Relaxed structures from a DFT study of interstitial H at the coincidence interface of RhAl(110) with O-terminated α-quartz SiO2(0001)

They can include metastable forms and reference structures, such as a clean host or a free molecule. Learned potentials proposed many of the starting structures, and made any amorphous part.

A periodic cell (Al64HRh64), relaxed in r2SCAN:
129
Lattice="11.9142 0 0 0 11.9142 0 0 0 11.9142" pbc="T T T"
Rh 0.003 2.97 0.016
Rh 2.987 2.974 0.001
Rh 5.961 2.969 0.007
Rh 8.934 2.973 0.001
Rh 5.961 5.948 0.006
Rh 0.004 5.951 0.001
Rh 2.986 5.952 0.003
Rh 8.935 5.952 0.003
Rh 0.004 8.925 0.001
Rh 2.986 8.924 0.003
Rh 5.961 8.928 0.006
Rh 8.935 8.924 0.003
Rh 0.004 11.906 0.016
Rh 2.988 11.903 0.001
Rh 5.961 11.907 0.007
Rh 8.934 11.902 0.001
Al 1.521 1.481 1.468
Al 4.472 1.481 1.499
Al 7.449 1.481 1.499
Al 10.4 1.481 1.468
Al 1.507 4.483 1.482
Al 4.472 4.459 1.496
Al 7.449 4.46 1.496
Al 10.414 4.483 1.482
Al 1.494 7.438 1.495
Al 4.474 7.438 1.494
Al 7.447 7.438 1.494
Al 10.427 7.438 1.495
Al 1.507 10.393 1.482
Al 4.472 10.417 1.496
Al 7.449 10.416 1.496
Al 10.414 10.393 1.482
H 0.004 1.481 2.982
Rh 2.973 2.97 2.985
Rh 5.961 2.973 2.985
Rh 8.948 2.97 2.985
Rh 0.003 3.108 2.985
Rh 5.961 5.95 2.985
Rh 0.004 5.979 2.985
Rh 2.988 5.951 2.985
Rh 8.933 5.952 2.985
Rh 0.004 8.898 2.985
Rh 2.988 8.925 2.985
Rh 5.961 8.926 2.985
Rh 8.933 8.925 2.985
Rh 0.004 11.768 2.985
Rh 2.973 11.906 2.985
Rh 5.961 11.903 2.985
Rh 8.948 11.906 2.985
Al 1.521 1.481 4.502
Al 4.472 1.481 4.471
Al 7.45 1.481 4.471
Al 10.4 1.481 4.502
Al 1.507 4.483 4.489
Al 4.473 4.46 4.475
Al 7.449 4.46 4.475
Al 10.414 4.483 4.489
Al 1.494 7.438 4.476
Al 4.474 7.438 4.476
Al 7.447 7.438 4.476
Al 10.427 7.438 4.476
Al 1.507 10.393 4.489
Al 4.473 10.417 4.475
Al 7.449 10.417 4.475
Al 10.414 10.393 4.489
Rh 0.004 2.97 5.955
Rh 2.988 2.974 5.969
Rh 5.961 2.969 5.964
Rh 8.934 2.973 5.969
Rh 5.961 5.948 5.964
Rh 0.004 5.952 5.97
Rh 2.986 5.952 5.968
Rh 8.935 5.952 5.968
Rh 0.004 8.925 5.97
Rh 2.986 8.925 5.968
Rh 5.961 8.928 5.964
Rh 8.935 8.924 5.968
Rh 0.004 11.906 5.954
Rh 2.988 11.903 5.969
Rh 5.961 11.907 5.963
Rh 8.934 11.903 5.969
Al 1.49 1.481 7.454
Al 4.473 1.481 7.455
Al 7.448 1.481 7.455
Al 10.431 1.481 7.454
Al 1.493 4.46 7.454
Al 4.473 4.46 7.455
Al 7.448 4.46 7.455
Al 10.428 4.46 7.454
Al 1.494 7.438 7.456
Al 4.474 7.438 7.456
Al 7.447 7.438 7.456
Al 10.427 7.438 7.456
Al 1.493 10.417 7.454
Al 4.473 10.417 7.455
Al 7.448 10.416 7.455
Al 10.428 10.417 7.454
Rh 0.004 2.973 8.943
Rh 2.982 2.97 8.942
Rh 5.961 2.97 8.942
Rh 8.939 2.969 8.942
Rh 0.004 5.95 8.942
Rh 2.983 5.948 8.942
Rh 5.961 5.948 8.942
Rh 8.938 5.948 8.942
Rh 0.004 8.927 8.942
Rh 2.983 8.928 8.942
Rh 5.961 8.928 8.942
Rh 8.938 8.928 8.942
Rh 0.004 11.903 8.942
Rh 2.982 11.907 8.942
Rh 5.961 11.906 8.942
Rh 8.939 11.907 8.942
Al 1.49 1.481 10.431
Al 4.473 1.481 10.43
Al 7.448 1.481 10.43
Al 10.431 1.481 10.431
Al 1.493 4.46 10.43
Al 4.473 4.46 10.43
Al 7.448 4.46 10.43
Al 10.428 4.459 10.431
Al 1.494 7.438 10.428
Al 4.474 7.438 10.429
Al 7.447 7.438 10.429
Al 10.427 7.438 10.428
Al 1.493 10.417 10.43
Al 4.473 10.416 10.43
Al 7.448 10.416 10.43
Al 10.428 10.417 10.43

A periodic cell (Al61HO72Rh61Si30), relaxed in r2SCAN with the first 38 atoms held:
225
Lattice="0 8.4245 0 -14.8926 0 0 0.5693 0.2004 23.4122" pbc="T T T"
Al -10.177 3.389 0.026
Al -4.3 7.672 0.021
Rh -2.67 1.131 0.125
Al -13.15 7.569 0.123
Rh -14.691 1.071 0.217
Rh -8.863 1.084 0.192
Rh -11.723 1.167 0.22
Rh -5.828 1.233 0.186
Rh -11.788 5.259 0.218
Rh -14.634 5.407 0.199
Rh -8.808 5.444 0.193
Rh -5.75 5.397 0.224
Rh -2.781 5.425 0.198
Si -7.641 7.001 20.704
Si -2.621 7.114 20.727
Si -10.2 2.523 20.787
Si -0.187 2.791 20.788
Si -5.125 2.963 20.756
Si -12.622 6.789 20.821
O -1.437 8.027 21.31
O -3.936 3.695 21.536
O -11.61 2.44 21.59
O -14.025 6.661 21.62
O -8.972 6.839 21.62
O -6.437 7.47 21.654
O -1.427 2.673 21.831
O -6.325 2.757 21.832
O -9.073 2.814 21.922
O -14.063 3.468 21.922
O -3.625 6.866 21.979
O -11.574 7.216 22.04
Al -0.347 7.653 22.608
Al -12.498 3.417 22.828
Al -9.851 7.687 22.899
Al -3.614 3.521 23.243
Al -6.742 3.625 23.315
Al -0.682 3.595 23.274
Al -6.664 7.776 23.361
Al -1.287 1.241 2.145
Al -7.278 1.261 2.138
Al -4.256 1.269 2.084
Rh -2.77 3.34 2.111
Rh -14.691 3.365 2.13
Al -7.254 5.485 2.13
Al -1.296 5.472 2.117
Al -13.204 1.261 2.172
Al -10.227 1.251 2.177
Rh -11.708 3.347 2.186
Rh -8.719 3.376 2.16
Rh -5.758 3.372 2.156
Al -13.199 5.451 2.195
Al -10.232 5.479 2.169
Al -4.263 5.469 2.153
Rh -14.703 7.542 2.191
Rh -11.683 7.567 2.186
Rh -8.731 7.582 2.187
Rh -5.757 7.598 2.161
Rh -2.789 7.596 2.164
Rh -2.781 1.275 4.25
Al -13.201 3.362 4.22
Al -10.227 3.372 4.227
Al -7.234 3.376 4.227
Al -4.268 3.365 4.196
Al -1.282 3.364 4.183
Rh -2.778 5.464 4.242
Al -13.199 7.575 4.213
Al -7.256 7.589 4.222
Al -4.259 7.59 4.209
Al -1.299 7.573 4.223
Rh -14.69 1.256 4.256
Rh -11.708 1.264 4.289
Rh -8.732 1.286 4.282
Rh -5.756 1.271 4.255
Rh -14.696 5.471 4.274
Rh -11.707 5.48 4.285
Rh -8.727 5.479 4.279
Rh -5.759 5.491 4.265
Al -10.204 7.582 4.254
Rh -14.69 3.367 6.311
Rh -11.707 3.381 6.341
Rh -8.734 3.387 6.346
Rh -5.76 3.383 6.336
Rh -2.782 3.368 6.296
Rh -14.683 7.584 6.322
Rh -11.713 7.589 6.343
Rh -5.766 7.592 6.331
Rh -2.784 7.581 6.308
Al -13.195 1.263 6.381
Al -10.215 1.272 6.402
Al -7.238 1.271 6.391
Al -4.275 1.265 6.367
Al -1.29 1.257 6.355
Al -13.199 5.479 6.385
Al -10.216 5.483 6.393
Al -7.244 5.49 6.395
Al -4.268 5.479 6.361
Al -1.295 5.477 6.367
Rh -8.724 7.598 6.354
Rh -14.672 1.243 8.428
Rh -2.772 1.232 8.392
Rh -11.704 1.282 8.442
Al -13.213 3.375 8.427
Al -7.26 3.38 8.44
Al -4.279 3.366 8.414
Al -1.285 3.353 8.376
Rh -14.684 5.485 8.417
Rh -8.725 5.509 8.449
Rh -2.795 5.469 8.379
Al -10.242 7.593 8.446
Al -4.321 7.579 8.428
Al -1.246 7.583 8.428
Rh -8.725 1.268 8.459
Rh -5.752 1.262 8.456
Al -10.218 3.382 8.481
Rh -11.706 5.47 8.453
Rh -5.761 5.499 8.467
Al -13.209 7.579 8.47
Al -7.22 7.608 8.523
Rh -2.756 7.452 10.347
Rh -11.773 3.282 10.4
Rh -8.72 3.342 10.397
Rh -5.747 3.302 10.399
Rh -2.805 3.448 10.367
Rh 0.111 3.418 10.354
Rh -11.754 7.541 10.392
Rh -8.785 7.537 10.406
Rh 0.18 7.433 10.494
Rh -5.688 7.596 10.549
Al -4.069 1.236 10.702
Rh -1.344 1.18 10.728
Al -13.32 1.255 10.721
Al -10.258 1.312 10.692
Al -7.261 5.569 10.662
Al -13.203 5.436 10.764
Al -1.336 5.401 10.85
Al -10.192 5.465 10.776
Al -7.183 1.258 10.902
Al -4.27 5.495 10.876
H -1.409 2.771 11.382
O -9.835 0.313 12.12
O -12.641 4.472 12.183
O -7.09 4.643 12.184
O -13.305 1.447 12.453
O -4.078 1.43 12.55
O -10.379 5.656 12.518
O -7.57 1.448 12.626
Al -1.777 7.462 12.572
Al -3.955 3.262 12.66
O -4.594 5.083 12.682
O -1.444 5.644 12.726
O -5.451 7.616 12.792
O -0.192 8.008 12.981
Si -8.75 0.587 13.316
Si -11.488 4.799 13.306
Si -6.064 4.796 13.408
Si -4.5 0.191 13.53
Si -13.935 0.546 13.607
O -2.597 3.402 13.691
O -10.756 3.485 13.913
O -8.147 7.634 13.916
O -5.454 3.325 13.987
Si -1.63 4.615 13.995
O -2.985 7.834 13.997
O -12.751 8.073 14.256
O -0.225 4.008 14.503
O -9.524 1.288 14.556
O -12.224 5.517 14.556
O -6.778 5.509 14.659
O 0.255 1.399 14.789
O -4.927 0.937 14.907
Si -10.28 2.575 15.151
O -2.261 5.557 15.155
Si -7.712 6.76 15.183
Si -12.655 6.864 15.314
Si -5.346 2.422 15.388
Si -0.167 2.751 15.533
Si -2.769 7.029 15.494
O -11.589 2.193 16.024
O -6.791 2.413 16.042
O -9.064 6.338 15.978
O -14.104 6.71 16.024
O -1.609 2.55 16.227
O -9.248 3.303 16.177
O -4.207 6.977 16.156
O -4.221 3.066 16.343
O -6.782 7.54 16.254
O -11.556 7.177 16.448
O -1.636 7.738 16.386
O -13.991 3.115 16.673
Si -7.913 3.018 17.037
Si -10.09 6.964 17.071
Si -0.263 7.235 17.124
Si -5.449 7.348 17.136
Si -12.508 2.807 17.197
Si -2.838 2.92 17.192
O -7.402 4.412 17.65
O -9.607 8.413 17.587
O -11.926 4.194 17.772
O -5.155 0.322 17.882
O 0.304 8.504 17.943
O -2.537 4.302 17.975
O -0.55 6.013 18.132
O -5.561 6.144 18.195
O -2.984 1.736 18.273
O -8.114 1.983 18.255
O -12.578 1.739 18.405
O -10.176 6.008 18.379
Si -8.86 0.681 18.835
Si -6.461 4.97 18.839
Si -4.047 0.754 18.986
Si -11.103 4.845 18.994
Si -1.426 4.942 18.962
Si -13.601 0.691 19.064
O -5.542 3.785 19.419
O -0.456 3.778 19.545
O -3.301 7.837 19.456
O -7.827 8.069 19.494
O -10.196 3.737 19.717
O -12.706 7.95 19.721
O -9.9 1.145 19.995
O -7.353 5.555 20.039
O -12.139 5.433 20.106
O 0.432 1.425 20.22
O -4.716 1.477 20.246
O -2.112 5.67 20.212

A periodic cell (Al61HO72Rh61Si30), relaxed in r2SCAN with the first 38 atoms held:
225
Lattice="0 8.4245 0 -14.8926 0 0 0.5693 0.2004 23.4122" pbc="T T T"
Al -10.177 3.389 0.026
Al -4.3 7.672 0.021
Rh -2.67 1.131 0.125
Al -13.15 7.569 0.123
Rh -14.691 1.071 0.217
Rh -8.863 1.084 0.192
Rh -11.723 1.167 0.22
Rh -5.828 1.233 0.186
Rh -11.788 5.259 0.218
Rh -14.634 5.407 0.199
Rh -8.808 5.444 0.193
Rh -5.75 5.397 0.224
Rh -2.781 5.425 0.198
Si -7.641 7.001 20.704
Si -2.621 7.114 20.727
Si -10.2 2.523 20.787
Si -0.187 2.791 20.788
Si -5.125 2.963 20.756
Si -12.622 6.789 20.821
O -1.437 8.027 21.31
O -3.936 3.695 21.536
O -11.61 2.44 21.59
O -14.025 6.661 21.62
O -8.972 6.839 21.62
O -6.437 7.47 21.654
O -1.427 2.673 21.831
O -6.325 2.757 21.832
O -9.073 2.814 21.922
O -14.063 3.468 21.922
O -3.625 6.866 21.979
O -11.574 7.216 22.04
Al -0.347 7.653 22.608
Al -12.498 3.417 22.828
Al -9.851 7.687 22.899
Al -3.614 3.521 23.243
Al -6.742 3.625 23.315
Al -0.682 3.595 23.274
Al -6.664 7.776 23.361
Al -1.286 1.24 2.144
Al -7.277 1.261 2.137
Al -4.255 1.269 2.082
Rh -2.768 3.34 2.111
Rh -14.69 3.365 2.13
Al -7.254 5.484 2.13
Al -1.294 5.471 2.117
Al -13.202 1.26 2.172
Al -10.226 1.25 2.176
Rh -11.706 3.347 2.187
Rh -8.718 3.376 2.16
Rh -5.757 3.372 2.156
Al -13.198 5.45 2.196
Al -10.231 5.479 2.17
Al -4.262 5.468 2.153
Rh -14.702 7.541 2.191
Rh -11.682 7.566 2.187
Rh -8.731 7.582 2.188
Rh -5.756 7.597 2.161
Rh -2.788 7.596 2.164
Rh -2.779 1.275 4.248
Al -13.2 3.361 4.221
Al -10.225 3.372 4.226
Al -7.232 3.376 4.227
Al -4.265 3.364 4.195
Al -1.28 3.363 4.184
Rh -2.776 5.462 4.241
Al -13.197 7.574 4.214
Al -7.254 7.588 4.221
Al -4.257 7.588 4.207
Al -1.297 7.571 4.222
Rh -14.688 1.254 4.256
Rh -11.705 1.262 4.291
Rh -8.731 1.285 4.284
Rh -5.755 1.27 4.253
Rh -14.694 5.469 4.275
Rh -11.705 5.479 4.289
Rh -8.726 5.478 4.281
Rh -5.756 5.49 4.265
Al -10.203 7.581 4.255
Rh -14.687 3.367 6.314
Rh -11.704 3.377 6.344
Rh -8.733 3.387 6.346
Rh -5.755 3.383 6.336
Rh -2.779 3.367 6.299
Rh -14.68 7.579 6.321
Rh -5.763 7.591 6.331
Rh -2.782 7.579 6.307
Al -13.194 1.261 6.377
Al -10.212 1.273 6.405
Al -7.235 1.271 6.386
Al -4.276 1.265 6.36
Al -1.287 1.255 6.351
Al -13.197 5.476 6.388
Al -10.216 5.481 6.396
Al -7.24 5.489 6.393
Al -4.262 5.478 6.363
Al -1.295 5.473 6.366
Rh -11.71 7.59 6.351
Rh -8.723 7.597 6.358
Rh -14.67 1.244 8.422
Rh -2.772 1.231 8.384
Al -1.284 3.344 8.383
Al -13.202 3.375 8.427
Al -7.254 3.379 8.426
Al -4.271 3.369 8.423
Rh -2.786 5.476 8.389
Rh 0.202 5.483 8.421
Al -10.236 7.589 8.446
Al -4.314 7.578 8.43
Al -1.241 7.589 8.424
Rh -11.702 1.289 8.454
Rh -8.721 1.277 8.465
Rh -5.75 1.26 8.451
Al -10.214 3.387 8.484
Rh -11.707 5.458 8.465
Rh -8.72 5.498 8.454
Rh -5.75 5.498 8.467
Al -13.216 7.574 8.467
Al -7.212 7.607 8.511
Rh 0.151 3.402 10.338
Rh -2.743 7.478 10.348
Rh -8.721 3.347 10.447
Rh -5.763 3.301 10.398
Rh -2.805 3.423 10.358
Rh -11.759 7.547 10.384
Rh -8.762 7.536 10.399
Rh -11.748 3.283 10.471
Rh 0.174 7.443 10.491
Rh -5.692 7.598 10.545
Al -13.306 1.224 10.718
Al -10.258 1.23 10.663
Al -4.087 1.224 10.689
Rh -1.351 1.253 10.675
Al -7.249 5.574 10.656
Al -1.329 5.39 10.822
Al -13.213 5.451 10.771
Al -10.181 5.512 10.788
Al -7.175 1.25 10.912
Al -4.252 5.506 10.863
H -10.222 3.028 11.332
O -9.821 0.298 12.125
O -12.664 4.496 12.201
O -7.095 4.641 12.179
O -13.395 1.483 12.443
O -4.092 1.42 12.539
O -10.408 5.698 12.523
O -7.559 1.444 12.636
Al -3.992 3.251 12.647
Al -1.774 7.457 12.561
O -4.596 5.079 12.67
O -1.437 5.638 12.697
O -5.465 7.603 12.791
O -0.209 7.996 13.028
Si -8.748 0.594 13.323
Si -11.505 4.835 13.318
Si -6.067 4.805 13.402
Si -4.509 0.181 13.522
Si -13.963 0.561 13.616
O -2.559 3.37 13.58
O -10.762 3.528 13.929
O -8.152 7.646 13.937
O -5.452 3.329 13.983
Si -1.632 4.6 13.952
O -2.999 7.82 13.984
O -12.749 8.113 14.249
O -9.537 1.315 14.542
O -0.232 4.017 14.499
O -12.243 5.55 14.562
O -6.785 5.511 14.655
O 0.247 1.408 14.812
O -4.937 0.935 14.897
O -2.314 5.518 15.106
Si -10.292 2.595 15.152
Si -7.718 6.758 15.191
Si -12.657 6.905 15.312
Si -5.358 2.417 15.382
Si -0.178 2.768 15.537
Si -2.788 6.998 15.471
O -11.608 2.208 16.014
O -6.806 2.414 16.028
O -9.071 6.331 15.982
O -14.102 6.744 16.023
O -4.223 6.962 16.142
O -1.631 2.57 16.21
O -9.261 3.305 16.192
O -4.235 3.065 16.337
O -6.79 7.532 16.267
O -11.554 7.208 16.444
O -1.654 7.697 16.368
O -14.009 3.134 16.682
Si -7.917 3.02 17.037
Si -10.094 6.971 17.071
Si -0.277 7.231 17.122
Si -5.45 7.341 17.137
Si -12.524 2.81 17.195
Si -2.852 2.926 17.189
O -7.397 4.413 17.645
O -9.597 8.415 17.585
O -11.935 4.189 17.781
O -5.15 0.318 17.875
O -2.551 4.305 17.977
O 0.264 8.502 17.957
O -0.548 5.996 18.119
O -5.555 6.142 18.202
O -2.987 1.736 18.265
O -8.107 1.985 18.257
O -12.596 1.725 18.386
O -10.19 6.012 18.377
Si -8.856 0.684 18.836
Si -6.461 4.969 18.839
Si -4.047 0.754 18.982
Si -11.107 4.844 18.996
Si -1.43 4.938 18.959
Si -13.616 0.684 19.061
O -5.543 3.784 19.419
O -0.463 3.772 19.541
O -3.298 7.838 19.455
O -7.824 8.071 19.496
O -10.195 3.738 19.716
O -12.716 7.942 19.712
O -9.9 1.147 19.991
O -7.356 5.555 20.036
O -12.139 5.43 20.113
O 0.435 1.425 20.225
O -4.716 1.478 20.241
O -2.109 5.673 20.209

A periodic cell (Al61HO72Rh61Si30), relaxed in r2SCAN with the first 38 atoms held:
225
Lattice="0 8.4245 0 -14.8926 0 0 0.5693 0.2004 23.4122" pbc="T T T"
Al -10.177 3.389 0.026
Al -4.3 7.672 0.021
Rh -2.67 1.131 0.125
Al -13.15 7.569 0.123
Rh -14.691 1.071 0.217
Rh -8.863 1.084 0.192
Rh -11.723 1.167 0.22
Rh -5.828 1.233 0.186
Rh -11.788 5.259 0.218
Rh -14.634 5.407 0.199
Rh -8.808 5.444 0.193
Rh -5.75 5.397 0.224
Rh -2.781 5.425 0.198
Si -7.641 7.001 20.704
Si -2.621 7.114 20.727
Si -10.2 2.523 20.787
Si -0.187 2.791 20.788
Si -5.125 2.963 20.756
Si -12.622 6.789 20.821
O -1.437 8.027 21.31
O -3.936 3.695 21.536
O -11.61 2.44 21.59
O -14.025 6.661 21.62
O -8.972 6.839 21.62
O -6.437 7.47 21.654
O -1.427 2.673 21.831
O -6.325 2.757 21.832
O -9.073 2.814 21.922
O -14.063 3.468 21.922
O -3.625 6.866 21.979
O -11.574 7.216 22.04
Al -0.347 7.653 22.608
Al -12.498 3.417 22.828
Al -9.851 7.687 22.899
Al -3.614 3.521 23.243
Al -6.742 3.625 23.315
Al -0.682 3.595 23.274
Al -6.664 7.776 23.361
Al -1.288 1.233 2.143
Al -7.278 1.256 2.137
Al -4.257 1.263 2.083
Rh -2.771 3.333 2.108
Rh -14.691 3.359 2.127
Al -7.254 5.479 2.13
Al -1.296 5.464 2.116
Al -10.226 1.245 2.176
Al -13.203 1.254 2.171
Rh -11.707 3.341 2.185
Rh -8.719 3.371 2.16
Rh -5.76 3.366 2.157
Al -13.198 5.443 2.194
Al -10.231 5.472 2.169
Al -4.264 5.462 2.152
Rh -14.704 7.534 2.186
Rh -11.681 7.561 2.183
Rh -8.731 7.577 2.187
Rh -5.758 7.593 2.161
Rh -2.791 7.59 2.162
Rh -14.69 1.242 4.249
Rh -2.784 1.265 4.246
Al -13.201 3.351 4.217
Al -10.225 3.363 4.227
Al -7.235 3.368 4.23
Al -4.27 3.356 4.194
Al -1.284 3.353 4.179
Rh -2.78 5.453 4.237
Al -13.198 7.564 4.207
Al -7.255 7.58 4.223
Al -4.262 7.58 4.206
Al -1.3 7.561 4.218
Rh -11.706 1.253 4.288
Rh -8.732 1.277 4.283
Rh -5.758 1.261 4.255
Rh -14.696 5.459 4.268
Rh -11.706 5.469 4.284
Rh -8.727 5.47 4.28
Rh -5.76 5.482 4.265
Al -10.203 7.572 4.252
Al -1.289 1.243 6.347
Rh -14.69 3.349 6.298
Rh -11.707 3.368 6.343
Rh -8.735 3.376 6.348
Rh -5.76 3.372 6.339
Rh -2.787 3.354 6.293
Rh -14.682 7.565 6.311
Rh -11.712 7.572 6.339
Rh -5.766 7.58 6.336
Rh -2.789 7.567 6.3
Al -13.195 1.248 6.373
Al -10.215 1.26 6.403
Al -7.239 1.26 6.392
Al -4.282 1.254 6.364
Al -13.2 5.461 6.382
Al -10.217 5.469 6.394
Al -7.243 5.478 6.396
Al -4.269 5.466 6.363
Al -1.298 5.458 6.357
Rh -8.724 7.585 6.354
Rh -14.678 1.229 8.416
Rh -2.778 1.226 8.381
Rh -11.703 1.258 8.438
Al -1.297 3.332 8.362
Al -13.215 3.351 8.424
Al -7.257 3.366 8.443
Al -4.276 3.357 8.429
Rh -8.726 5.492 8.448
Rh -2.792 5.459 8.38
Rh 0.203 5.451 8.404
Al -10.243 7.577 8.437
Al -4.312 7.566 8.444
Al -1.26 7.57 8.385
Rh -5.752 1.249 8.457
Rh -8.723 1.256 8.458
Al -10.224 3.364 8.485
Rh -11.712 5.457 8.472
Rh -5.758 5.486 8.474
Al -13.204 7.565 8.45
Al -7.224 7.596 8.523
Rh 0.104 3.383 10.329
Rh -2.717 7.453 10.346
Rh -11.788 3.239 10.408
Rh -8.721 3.326 10.398
Rh -5.748 3.285 10.412
Rh -2.798 3.415 10.359
Rh 0.172 7.429 10.448
Rh -8.805 7.521 10.4
Rh -11.789 7.56 10.443
Rh -5.7 7.592 10.551
Al -4.072 1.204 10.693
Rh -1.333 1.233 10.677
Al -10.267 1.304 10.699
Al -7.264 5.557 10.656
Al -13.356 1.224 10.793
Al -13.225 5.376 10.752
Al -10.199 5.435 10.756
Al -1.327 5.383 10.845
Al -7.195 1.247 10.914
Al -4.252 5.501 10.866
H -13.229 7.205 11.412
O -9.854 0.291 12.118
O -12.628 4.45 12.178
O -7.081 4.641 12.182
O -4.086 1.409 12.54
O -13.563 1.478 12.501
O -10.373 5.648 12.492
O -7.605 1.446 12.632
Al -1.723 7.488 12.59
Al -3.982 3.243 12.654
O -4.582 5.081 12.672
O -1.416 5.649 12.7
O -5.496 7.611 12.782
Si -8.781 0.581 13.326
Si -11.483 4.808 13.299
Si -6.054 4.809 13.403
O -0.348 8.038 13.42
Si -4.521 0.168 13.52
O -2.533 3.371 13.561
Si -14.008 0.582 13.749
O -10.749 3.504 13.921
O -8.169 7.636 13.932
O -5.441 3.33 13.983
Si -1.621 4.608 13.956
O -3.043 7.796 13.977
O -12.738 8.119 14.259
O -0.22 4.046 14.518
O -12.221 5.554 14.526
O -9.572 1.283 14.555
O -6.771 5.516 14.655
O -4.951 0.931 14.891
O -14.48 1.491 14.995
O -2.332 5.51 15.104
Si -10.308 2.58 15.161
Si -7.711 6.759 15.189
Si -12.64 6.895 15.304
Si -5.356 2.414 15.382
Si -2.786 6.998 15.464
Si -0.14 2.848 15.612
O -11.639 2.237 16.018
O -6.804 2.42 16.028
O -9.05 6.322 15.995
O -14.072 6.724 16.042
O -1.609 2.611 16.236
O -9.265 3.283 16.194
O -4.211 6.965 16.162
O -4.227 3.056 16.334
O -6.78 7.543 16.255
O -11.533 7.182 16.439
O -1.642 7.691 16.355
O -14.006 3.286 16.768
Si -7.918 3.016 17.038
Si -10.076 6.971 17.075
Si -0.269 7.224 17.113
Si -5.448 7.345 17.138
Si -12.525 2.853 17.218
Si -2.852 2.933 17.2
O -7.405 4.412 17.647
O -9.588 8.426 17.573
O -11.868 4.202 17.791
O -5.156 0.322 17.881
O -2.573 4.309 18.001
O 0.264 8.494 17.961
O -0.559 5.995 18.114
O -5.568 6.147 18.202
O -2.984 1.732 18.263
O -8.096 1.987 18.264
O -12.614 1.743 18.388
O -10.16 6.041 18.405
Si -8.854 0.687 18.833
Si -6.466 4.969 18.84
Si -4.046 0.753 18.983
Si -11.071 4.863 19.015
Si -1.434 4.94 18.963
Si -13.62 0.686 19.059
O -5.546 3.785 19.42
O -0.466 3.773 19.545
O -3.301 7.836 19.457
O -7.827 8.072 19.498
O -10.167 3.756 19.741
O -12.714 7.948 19.715
O -9.905 1.151 19.983
O -7.357 5.554 20.041
O -12.127 5.433 20.118
O 0.431 1.422 20.229
O -4.711 1.479 20.244
O -2.102 5.674 20.22
